Relaxed surfaces of YMn2Ti4 (I4/mmm)

Miller indices refer to the conventional cell with roughly a = 3.4 Å, c = 21.9 Å. A slab's termination, or an adsorbate's site, needn't be the most stable one. Unless it was free, the lattice is the bulk crystal's, which may come from another functional.

A (001) slab (4 Mn, 8 Ti and 2 Y atoms, net moment 0.5 μB), relaxed in r2SCAN with the first 8 atoms held:
14
Lattice="3.3894 0 0 0 3.3894 0 0 0 35.9296" pbc="T T F"
Ti 0 0 12.516
Ti 1.695 1.695 14.117
Ti 0 0 15.766
Mn 1.695 1.695 16.947
Y 0 0 18.983
Mn 1.695 1.695 21.018
Ti 0 0 22.199
Ti 1.695 1.695 23.849
Y 1.695 1.695 7.787
Mn 0 0 9.667
Ti 1.695 1.695 10.868
Ti 0 0 25.441
Ti 1.695 1.695 27.08
Mn 0 0 28.425

A (001) slab (8 Mn, 16 Ti and 4 Y atoms), relaxed in r2SCAN:
28
Lattice="4.7933 0 0 0 4.7933 0 0 0 37.9653" pbc="T T F"
Y 2.397 0 7.842
Mn 0 0 9.682
Mn 2.397 2.397 9.682
Ti 0 2.397 10.843
Ti 2.397 0 10.858
Ti 0 0 12.519
Ti 2.397 2.397 12.519
Ti 2.397 0 14.111
Ti 0 2.397 14.115
Ti 0 0 15.761
Ti 2.397 2.397 15.761
Mn 2.397 0 16.947
Mn 0 2.397 16.942
Y 0 0 18.981
Y 2.397 2.397 18.981
Mn 2.397 0 21.021
Mn 0 2.397 21.016
Ti 0 0 22.202
Ti 2.397 2.397 22.202
Ti 2.397 0 23.847
Ti 0 2.397 23.851
Ti 0 0 25.443
Ti 2.397 2.397 25.443
Ti 2.397 0 27.118
Ti 0 2.397 27.104
Mn 0 0 28.279
Mn 2.397 2.397 28.279
Y 0 2.397 30.119

A (001) slab (16 Mn, 32 Ti and 8 Y atoms, net moment 4.8 μB), relaxed in r2SCAN:
56
Lattice="6.7787 0 0 0 6.7787 0 0 0 37.9653" pbc="T T F"
Y 1.368 1.617 7.891
Y 5.877 5.093 7.892
Mn 3.651 0.193 9.541
Mn 3.614 3.195 9.49
Mn 6.541 0.26 9.849
Mn 6.522 3.081 9.786
Ti 1.614 5.061 10.37
Ti 5.021 5.049 10.813
Ti 1.761 1.708 10.866
Ti 4.943 1.726 11.361
Ti 3.291 6.568 12.437
Ti 0.126 3.428 12.487
Ti 3.172 3.611 12.5
Ti 0.019 6.746 12.507
Ti 1.716 1.681 14.047
Ti 5.077 5.072 14.046
Ti 5.08 1.686 14.087
Ti 1.617 5.129 14.144
Ti 0.01 3.363 15.722
Ti 3.372 3.403 15.669
Ti 3.403 6.755 15.721
Ti 6.76 0.016 15.766
Mn 1.729 1.686 16.902
Mn 5.054 1.714 16.906
Mn 5.083 5.049 16.899
Mn 1.687 5.084 16.924
Y 0.001 3.377 18.938
Y 3.384 3.391 18.931
Y 3.393 6.771 18.936
Y 6.775 6.772 18.955
Mn 1.693 1.685 20.972
Mn 5.086 1.692 20.975
Mn 1.684 5.081 20.973
Mn 5.095 5.074 20.984
Ti 3.39 3.385 22.153
Ti 6.777 3.384 22.172
Ti 3.393 6.77 22.155
Ti 6.774 6.772 22.179
Ti 1.694 1.689 23.766
Ti 5.083 1.689 23.81
Ti 1.688 5.078 23.811
Ti 5.065 5.077 23.82
Ti 3.412 3.423 25.388
Ti 6.704 3.45 25.421
Ti 3.413 6.733 25.389
Ti 6.704 6.705 25.423
Ti 1.587 1.688 26.722
Ti 5.115 1.689 27.041
Ti 1.648 5.078 27.075
Ti 4.982 5.078 27.499
Mn 3.178 0.24 28.097
Mn 3.178 3.137 28.097
Mn 0.182 0.124 28.39
Mn 0.182 3.253 28.39
Y 4.732 1.689 30.029
Y 2.508 5.078 30.02
